Relaxed structures: amorphous Co50Fe36B7Zr7

A learned potential made each cell by melting and quenching, and DFT then relaxed it at 0 K.

A cell of the glass, with its volume free (B7Co49Fe35Zr7), relaxed in r2SCAN:
98
Lattice="10.4758 0 0 0 10.4758 0 0 0 10.4758" pbc="T T T"
Co 1.126 4.261 0.059
Co 2.347 2.047 0.172
Co 8.608 4.693 0.475
Co 3.78 4.872 0.571
Co 3.779 8.667 0.55
Fe 6.21 1.214 0.82
Fe 6.431 3.629 0.825
Fe 10.39 2.306 0.883
Co 2.207 10.255 0.911
Co 6.613 5.914 1.133
Co 1.948 6.619 1.151
Co 0.442 8.532 1.345
Zr 6.49 8.73 1.355
Co 4.351 2.411 1.68
Fe 8.88 7.231 1.828
Fe 8.938 10.218 1.794
Co 8.27 2.242 2.024
Co 4.398 6.948 1.997
Co 4.308 10.373 2.079
Fe 2.291 3.408 2.263
Zr 10.398 4.792 2.305
B 2.776 1.235 2.439
Co 0.788 0.506 2.496
Fe 5.058 4.702 2.666
Co 2.499 8.476 2.679
Co 7.732 4.66 2.792
Fe 6.487 0.408 3.132
Co 2.796 5.586 3.139
Co 6.266 2.754 3.214
Fe 6.588 6.734 3.339
Co 10.299 2.426 3.352
Co 0.811 6.987 3.377
Co 10.104 9.035 3.504
Co 7.748 8.81 3.659
Co 4.372 1.353 3.897
Fe 8.617 0.875 4.042
Co 1.978 2.069 4.27
Zr 4.866 8.879 4.269
Fe 2.469 10.197 4.277
Fe 3.946 3.553 4.617
Zr 9.124 6.392 4.645
Fe 8.513 3.487 4.738
Fe 1.294 4.515 4.655
Fe 4.664 6.086 4.695
Co 0.241 0.284 4.945
Fe 6.484 4.712 4.934
Co 2.657 7.351 4.874
Fe 6.396 2.163 5.451
Fe 0.757 8.446 5.517
Co 6.857 10.306 5.515
Fe 8.938 9.168 5.695
Fe 0.013 2.439 5.776
Fe 6.853 7.467 5.762
B 0.96 6.325 5.916
Co 4.312 1.007 6.117
Fe 2.952 5.344 6.34
Co 8.672 0.992 6.405
Co 10.18 4.66 6.448
Co 1.84 0.821 6.527
Co 2.311 3.11 6.488
Co 3.075 9.38 6.477
Co 4.414 7.332 6.608
B 5.656 5.503 6.85
B 6.601 3.795 6.893
Fe 7.858 5.392 6.909
Co 5.495 9.365 6.999
Co 4.653 3.617 7.083
Co 8.434 3.062 7.382
Co 2.035 7.49 7.382
Fe 0.164 9.911 7.531
Zr 9.644 7.266 7.639
Co 7.831 9.281 7.855
Fe 1.117 5.415 8.1
Fe 6.354 7.213 8.054
B 4.219 10.4 8.082
Zr 6.295 1.487 8.182
Co 3.373 1.781 8.196
Zr 0.525 2.472 8.502
Fe 4.132 5.825 8.467
Co 9.079 0.806 8.602
Co 3.862 8.432 8.681
Fe 2.824 3.915 8.844
Co 9.295 4.711 8.797
Fe 2.218 10.303 8.885
Fe 6.564 4.621 8.961
Fe 5.923 9.39 9.368
Fe 1.39 8.142 9.601
Co 7.892 6.723 9.748
Co 4.738 2.979 9.797
B 2.206 5.796 9.779
Co 8.312 2.612 9.947
Fe 9.194 8.664 10.034
Co 4.267 0.483 10.112
Co 5.393 6.982 10.112
B 3.386 6.947 10.164
Fe 0.171 0.126 10.258
Co 7.871 0.113 10.268
Fe 10.358 6.35 10.315

A cell of the glass, with its volume free (B7Co51Fe37Zr7), relaxed in r2SCAN:
102
Lattice="10.614 0 0 0 10.614 0 0 0 10.614" pbc="T T T"
Zr 1.928 1.948 0.029
Fe 4.115 8.82 0.111
Fe 4.585 2.438 0.26
Co 6.304 7.929 0.316
Co 9.223 5.368 0.412
Co 8.549 7.599 0.645
Co 10.332 3.262 0.849
Fe 10.446 0.707 0.964
Co 6.844 5.637 1.086
Co 3.914 0.333 1.204
Co 8.365 1.744 1.204
Co 2.651 4.171 1.151
Co 0.08 7 1.157
Co 6.451 3.185 1.525
Fe 8.185 9.879 1.466
Fe 0.621 9.098 1.648
Fe 2.365 6.583 1.744
Fe 6.05 0.937 2.01
Fe 4.68 4.548 2.096
Co 5.517 9.288 2.138
Fe 2.998 8.871 2.198
Fe 8.503 3.927 2.311
Fe 4.779 7.007 2.317
Co 1.873 0.438 2.363
Co 0.358 4.918 2.36
Fe 1.395 2.787 2.608
Co 7.117 7.672 2.579
Co 3.793 2.285 2.702
Co 8.939 6.212 2.663
Co 9.894 0.203 3.243
Fe 9.474 8.381 3.164
Fe 7.893 1.497 3.513
Co 2.944 5.232 3.592
Fe 0.738 6.791 3.74
Fe 9.879 2.791 3.796
Fe 5.879 2.577 3.897
Fe 7.293 9.82 3.907
Zr 6.617 5.254 3.965
Fe 1.284 9.407 4.033
B 2.774 3.215 4.238
Zr 4.292 10.465 4.194
B 4.364 3.939 4.415
Co 3.063 7.722 4.365
Fe 5.645 7.893 4.469
Co 1.021 4.31 4.577
Co 9.404 5.061 4.559
Co 7.911 7.408 4.896
Zr 1.288 1.44 4.953
B 2.05 6.125 5.282
B 9.785 6.991 5.259
Co 9.373 9.357 5.255
Co 4.395 5.963 5.368
Co 4.006 2.04 5.491
Co 9.157 1.168 5.612
Co 7.972 3.222 5.601
Co 6.44 1.108 5.714
Co 0.865 7.915 5.844
Fe 5.707 3.839 6.125
Co 2.623 9.461 6.111
Fe 6.882 9.289 6.33
Co 10.217 3.433 6.368
Zr 2.763 4.061 6.533
Co 4.605 8.259 6.491
Fe 0.364 5.726 6.597
Co 0.47 10.218 6.551
Fe 8.5 5.525 6.665
Fe 6.431 6.735 6.779
Co 4.75 10.555 6.941
B 10.576 1.513 7.15
Fe 2.784 6.945 7.097
B 6.996 2.279 7.221
Fe 9.236 7.863 7.204
Fe 8.952 10.337 7.54
Zr 2.481 1.038 7.74
Co 4.846 5.319 7.885
Fe 4.967 2.433 8.001
Co 7.14 4.103 8.032
Co 6.727 0.356 8.116
Co 8.83 2.174 8.105
Co 0.911 8.703 8.2
Co 0.819 3.045 8.387
Fe 3.245 9.003 8.445
Co 1.702 5.545 8.533
Fe 9.673 4.551 8.711
Fe 5.618 8.621 8.658
Co 0.138 0.615 8.976
Fe 3.214 3.814 9.245
Co 9.973 6.841 9.239
Fe 7.892 8.752 9.171
Fe 7.354 6.18 9.264
Co 4.42 0.381 9.401
Co 6.618 1.964 9.737
Co 8.521 0.371 9.857
B 9.763 2.124 9.927
Co 5.718 4.265 9.955
Fe 1.719 7.627 10.132
Fe 10.102 9.136 10.081
Zr 4.155 6.252 10.227
Co 8.087 3.626 10.273
Co 1.941 9.973 10.379
Co 0.997 5.119 10.551
Co 6.314 10.314 10.593

A cell of the glass, with its volume free (B7Co49Fe35Zr7), relaxed in r2SCAN:
98
Lattice="10.4922 0 0 0 10.4922 0 0 0 10.4922" pbc="T T T"
Co 8 2.511 0.011
Fe 10.326 8.818 0.033
Co 5.451 6.488 0.457
Co 3.523 7.671 0.461
B 1.809 8.884 0.451
Fe 7.791 9.735 0.492
B 4.852 0.817 0.582
Fe 10.038 4.047 0.577
Co 3.813 4.48 0.686
Fe 7.646 4.886 0.787
Zr 1.233 6.34 0.825
Fe 9.527 0.91 0.862
Co 3.355 10.016 0.886
Fe 3.1 2.025 1.103
Fe 5.845 2.634 1.23
Co 7.732 7.378 1.168
Co 5.668 9.205 1.326
Co 0.682 2.326 1.55
Fe 1.256 0.057 1.907
Co 5.766 4.879 2.096
Fe 9.46 9.318 2.244
Fe 7.298 0.758 2.311
Fe 8.55 3.007 2.334
Co 1.79 4.136 2.339
Co 9.657 5.496 2.328
Co 1.823 8.348 2.314
Co 4.524 0.915 2.625
B 7.288 9.073 2.68
Fe 4.119 3.385 2.892
Zr 3.513 6.212 2.929
Co 5.96 7.33 3.034
Fe 3.85 9.018 3.022
Co 9.994 1.206 3.284
Co 2.337 1.682 3.302
Co 7.635 5.017 3.382
Co 8.312 7.449 3.442
Co 0.078 7.607 3.396
Co 6.317 2.658 3.677
B 8.134 1.703 4.036
Fe 0.014 3.6 3.988
Fe 5.782 10.129 4.01
B 9.426 5.948 4.265
Fe 0.8 9.876 4.283
Fe 8.537 10.036 4.266
Fe 1.074 5.767 4.372
Co 2.776 3.931 4.622
Fe 5.366 4.778 4.609
Co 2.142 7.962 4.818
Co 4.641 7.81 4.925
Fe 4.463 1.793 5.069
Fe 6.985 8.48 5.096
Co 3.331 10.113 5.08
Co 8.199 3.456 5.167
Fe 7.644 6.161 5.383
Co 6.937 0.944 5.598
Co 9.367 1.404 5.638
Zr 1.553 1.807 5.651
Fe 9.79 7.892 5.679
Co 3.121 5.977 5.756
Co 9.865 5.282 6.073
Co 6.09 3.253 6.254
Fe 1.496 4.484 6.546
Co 1.451 9.53 6.602
Fe 5.305 9.64 6.579
Fe 3.838 3.474 6.929
Zr 5.352 6.173 6.942
Fe 8.426 9.902 6.856
Co 1.173 6.949 6.986
Co 3.401 8.177 6.97
Co 9.926 3.199 7.062
Fe 7.673 4.692 7.189
Co 7.277 7.789 7.237
Co 3.24 0.617 7.336
Co 0.039 0.81 7.502
Fe 5.437 1.42 7.602
Fe 7.911 2.06 7.779
Co 9.268 6.606 7.817
Co 1.78 2.738 8.086
Co 10.343 8.876 8.063
Co 0.449 4.924 8.728
Co 6.601 9.635 8.661
Zr 2.999 5.727 8.798
Co 4.904 7.937 8.854
B 0.489 7.019 8.985
Fe 2.156 8.408 9.006
Fe 8.987 0.236 9.131
Co 8.696 4.33 9.097
Zr 5.845 3.861 9.192
Fe 7.092 6.294 9.22
Co 10.153 2.44 9.324
Co 8.43 8.263 9.291
Co 4.342 10.227 9.257
Co 3.817 2.238 9.361
Zr 1.509 0.567 9.669
Fe 6.384 1.063 9.83
B 6.499 8.143 10.156
Fe 1.83 3.587 10.261
Co 9.383 6.308 10.282

A cell of the glass, with its volume free (B7Co51Fe37Zr7), relaxed in r2SCAN:
102
Lattice="10.6223 0 0 0 10.6223 0 0 0 10.6223" pbc="T T T"
Fe 1.606 0.539 0.151
Fe 5.03 4.855 0.297
Fe 2.614 8.779 0.431
Co 2.692 4.458 0.575
Co 5.621 0.889 0.674
Co 8.536 3.332 0.659
Co 0.249 3.662 0.749
Co 7.401 5.361 0.845
Co 4.922 8.999 0.86
Fe 10.076 1.394 0.974
Zr 8.767 9.58 1.18
Co 9.757 5.598 1.338
Co 4.184 2.685 1.427
Co 3.466 0.338 1.514
Co 0.236 7.601 1.784
Fe 3.149 6.887 1.936
Co 7.647 1.449 2.008
Co 8.325 7.252 2.036
Fe 5.814 6.47 2.204
Fe 1.233 9.707 2.225
Fe 6.204 3.597 2.288
Co 1.348 5.359 2.288
Zr 1.702 2.302 2.417
Co 6.348 8.857 2.585
B 10.328 4.36 2.833
Co 3.842 8.996 2.91
Co 9.53 2.617 2.989
Fe 8.16 4.863 3.124
Fe 10.126 0.341 3.242
Zr 5.147 0.937 3.42
Zr 3.807 4.6 3.367
Co 9.76 8.627 3.713
Fe 7.751 10.283 3.792
Co 2.443 0.331 3.921
Co 9.973 6.158 3.856
Fe 7.392 7.351 4.105
Fe 7.333 2.64 4.241
Co 4.65 7.147 4.217
Zr 1.702 7.215 4.238
Fe 1.096 4.244 4.384
Co 6.293 5.148 4.449
B 8.939 1.489 4.643
Co 2.845 2.448 4.95
Fe 0.457 1.748 4.997
Co 5.736 9.345 4.995
Co 9.501 3.835 5.089
Co 0.873 9.733 5.053
Fe 3.381 9.211 5.193
Fe 5.228 2.945 5.436
Co 9.43 10.441 5.606
Co 7.047 0.744 5.768
Co 2.779 4.739 5.845
Fe 8.448 5.921 5.86
Co 10.034 7.728 5.885
Co 4.578 0.653 6.048
Fe 7.954 8.817 6.018
Co 6.105 7.267 6.115
Co 4.915 5.172 6.315
Co 0.561 5.649 6.279
Fe 2.268 0.598 6.441
Fe 7.238 3.826 6.468
Fe 3.442 7.108 6.513
Co 8.941 2.121 6.687
Co 0.966 3.14 6.791
Co 1.524 8.459 6.84
Fe 3.56 2.768 7.216
B 6.702 5.696 7.243
Fe 0.068 0.636 7.308
Co 9.561 4.443 7.501
Fe 4.087 9.351 7.509
Co 8.298 0.083 7.936
Co 8.103 7.175 7.882
Fe 6.471 8.995 7.9
Co 9.928 8.867 7.99
B 3.523 0.779 8.068
Zr 5.919 1.305 8.171
Fe 5.509 4.043 8.298
Co 5.282 6.831 8.344
Co 0.218 6.661 8.378
Zr 3.089 5.255 8.528
Fe 1.814 9.966 8.612
Fe 1.782 1.796 8.676
Fe 7.944 3.105 8.712
Co 2.738 7.818 8.86
Fe 10.078 2.376 9.139
Co 1.038 4.101 9.064
Fe 7.277 5.335 9.222
B 8.27 8.969 9.284
B 4.871 8.574 9.415
Co 10.154 0.071 9.562
Co 9.589 4.994 9.732
Fe 3.881 2.52 9.751
Co 3.991 10.446 9.764
Co 6.551 9.906 9.945
Fe 7.971 1.107 10.196
Co 9.113 7.233 10.223
Fe 0.421 8.623 10.216
Fe 6.734 7.543 10.437
B 1.826 2.781 10.469
Co 6.324 2.978 10.517
Co 4.138 6.912 10.531
Fe 1.256 6.314 10.553
